Relaxed structures: Fm-3m MgS(100) on Pna21 MgSiN2(010)

2 cells of MgS(100) on 1 of MgSiN2(010), with [010] along [001]; the film is strained by +1.6% and −4.0% in the plane and +1.1% along its normal. The learned potential PET-MAD placed the film on the substrate, for up to three pairs of terminations. DFT then relaxed up to 6 Å on each side of the interface, with the rest of the substrate held and the rest of the film rigid, and the same atoms of each slab alone.

The interface (26 Mg, 24 N, 14 S and 12 Si atoms), relaxed in r2SCAN+rVV10:
76
Lattice="4.9739 0 0 0 5.2609 0 0 0 50.4" pbc="T T F"
N 2.893 2.103 7.307
Mg 4.916 2.171 7.464
N 0.722 0.272 7.703
Si 2.347 0.647 7.8
N 3.202 4.99 8.931
Mg 2.475 3.116 9.041
Si 4.932 4.886 9.103
N 0.377 3.203 9.284
N 0.383 0.575 10.523
Si 4.906 2.266 10.701
Mg 2.491 0.452 10.766
N 3.179 2.385 10.895
N 0.697 2.888 12.128
Si 2.422 3 12.323
Mg 4.971 4.82 12.306
N 2.87 4.688 12.516
N 2.87 2.057 13.736
Si 2.422 0.37 13.929
Mg 4.971 2.189 13.945
N 0.694 0.257 14.121
N 3.18 5.004 15.353
Mg 2.485 3.072 15.529
Si 4.909 4.891 15.546
N 0.383 3.204 15.739
N 0.383 0.573 16.959
Mg 2.485 0.441 17.168
Si 4.909 2.261 17.151
N 3.18 2.373 17.344
N 0.694 2.888 18.576
Si 2.422 3 18.768
Mg 4.971 4.82 18.752
N 2.87 4.688 18.961
N 2.87 2.057 20.181
Si 2.424 0.369 20.372
Mg 0.003 2.191 20.402
N 0.695 0.253 20.561
N 3.181 5.005 21.791
Mg 2.493 3.077 21.979
Si 4.907 4.897 21.988
N 0.385 3.211 22.212
N 0.388 0.587 23.378
Mg 2.465 0.471 23.607
Si 4.917 2.251 23.622
N 3.19 2.35 23.81
N 0.699 2.844 25.072
Si 2.401 3.156 25.094
Mg 4.943 4.826 25.135
N 2.873 4.742 25.286
S 2.866 2.416 27.239
Mg 0.362 2.483 27.201
Mg 2.796 5.14 27.298
S 0.33 5.164 27.515
S 0.321 2.528 29.956
Mg 2.807 2.53 30.035
Mg 0.315 5.159 30.035
S 2.803 5.153 29.996
Mg 0.319 2.524 32.616
S 2.806 2.524 32.616
S 0.319 5.154 32.616
Mg 2.806 5.154 32.616
S 0.319 2.524 35.233
Mg 2.806 2.524 35.233
Mg 0.319 5.154 35.233
S 2.806 5.154 35.233
Mg 0.319 2.524 37.851
S 2.806 2.524 37.851
S 0.319 5.154 37.851
Mg 2.806 5.154 37.851
S 0.319 2.521 40.435
S 2.806 5.151 40.435
Mg 2.805 2.524 40.52
Mg 0.319 5.154 40.52
Mg 0.318 2.524 42.957
Mg 2.805 5.154 42.957
S 2.806 2.521 43.15
S 0.319 5.151 43.15

The strained slab of Fm-3m MgS(100) alone (14 Mg and 14 S atoms), relaxed in r2SCAN+rVV10:
28
Lattice="4.9739 0 0 0 5.2609 0 0 0 30.24" pbc="T T F"
S 2.804 2.527 7.189
S 0.318 5.158 7.189
Mg 0.317 2.528 7.387
Mg 2.804 5.159 7.387
Mg 2.805 2.529 9.836
Mg 0.318 5.16 9.836
S 0.318 2.529 9.904
S 2.805 5.159 9.904
Mg 0.319 2.533 12.502
S 2.806 2.533 12.502
S 0.319 5.163 12.502
Mg 2.806 5.163 12.502
S 0.319 2.533 15.12
Mg 2.806 2.533 15.12
Mg 0.319 5.163 15.12
S 2.806 5.163 15.12
Mg 0.319 2.533 17.737
S 2.806 2.533 17.737
S 0.319 5.163 17.737
Mg 2.806 5.163 17.737
S 0.319 2.53 20.321
S 2.806 5.16 20.321
Mg 2.805 2.533 20.406
Mg 0.319 5.163 20.406
Mg 0.318 2.533 22.843
Mg 2.805 5.163 22.843
S 2.806 2.53 23.036
S 0.319 5.16 23.036

The interface (26 Mg, 24 N, 14 S and 12 Si atoms), relaxed in r2SCAN+rVV10:
76
Lattice="4.9739 0 0 0 5.2609 0 0 0 50.4" pbc="T T F"
N 0.668 2.891 7.302
Mg 4.923 4.757 7.457
N 2.91 4.677 7.723
Si 2.206 3.144 7.782
N 2.884 2.048 8.906
Si 2.416 0.367 9.091
Mg 4.939 2.175 9.074
N 0.69 0.256 9.277
N 3.176 5.019 10.53
Mg 2.484 3.079 10.729
Si 4.907 4.893 10.709
N 0.373 3.203 10.903
N 0.381 0.576 12.122
Mg 2.485 0.441 12.337
Si 4.909 2.261 12.32
N 3.18 2.373 12.512
N 0.694 2.888 13.745
Si 2.422 3 13.937
Mg 4.971 4.82 13.92
N 2.87 4.688 14.13
N 2.87 2.057 15.35
Si 2.422 0.37 15.543
Mg 4.971 2.189 15.559
N 0.694 0.257 15.735
N 3.18 5.004 16.967
Mg 2.485 3.072 17.143
Si 4.909 4.891 17.16
N 0.383 3.204 17.352
N 0.383 0.573 18.573
Mg 2.485 0.441 18.782
Si 4.909 2.261 18.765
N 3.18 2.373 18.957
N 0.694 2.888 20.19
Si 2.424 3.001 20.38
Mg 0 4.821 20.374
N 2.867 4.69 20.568
N 2.871 2.06 21.788
Si 2.431 0.371 21.983
Mg 4.973 2.184 22.01
N 0.704 0.249 22.204
N 3.198 4.992 23.389
Mg 2.464 3.088 23.587
Si 4.912 4.877 23.633
N 0.409 3.201 23.832
N 0.379 0.546 25.058
Mg 2.473 0.487 25.148
Si 4.772 2.199 25.11
N 3.128 2.373 25.309
Mg 0.3 0.03 27.196
S 0.426 2.716 27.253
Mg 2.878 2.685 27.307
S 2.813 5.233 27.51
S 0.322 0.001 29.979
Mg 0.332 2.626 30.048
S 2.82 2.624 29.987
Mg 2.807 5.258 30.033
S 0.329 2.629 32.622
Mg 2.816 2.629 32.622
Mg 0.329 5.26 32.622
S 2.816 5.26 32.622
Mg 0.329 2.629 35.239
S 2.816 2.629 35.239
S 0.329 5.26 35.239
Mg 2.816 5.26 35.239
S 0.329 2.629 37.856
Mg 2.816 2.629 37.856
Mg 0.329 5.26 37.856
S 2.816 5.26 37.856
S 2.815 2.626 40.44
S 0.328 5.256 40.44
Mg 0.328 2.629 40.525
Mg 2.815 5.26 40.525
Mg 2.814 2.629 42.962
Mg 0.327 5.259 42.962
S 0.328 2.626 43.155
S 2.815 5.256 43.155
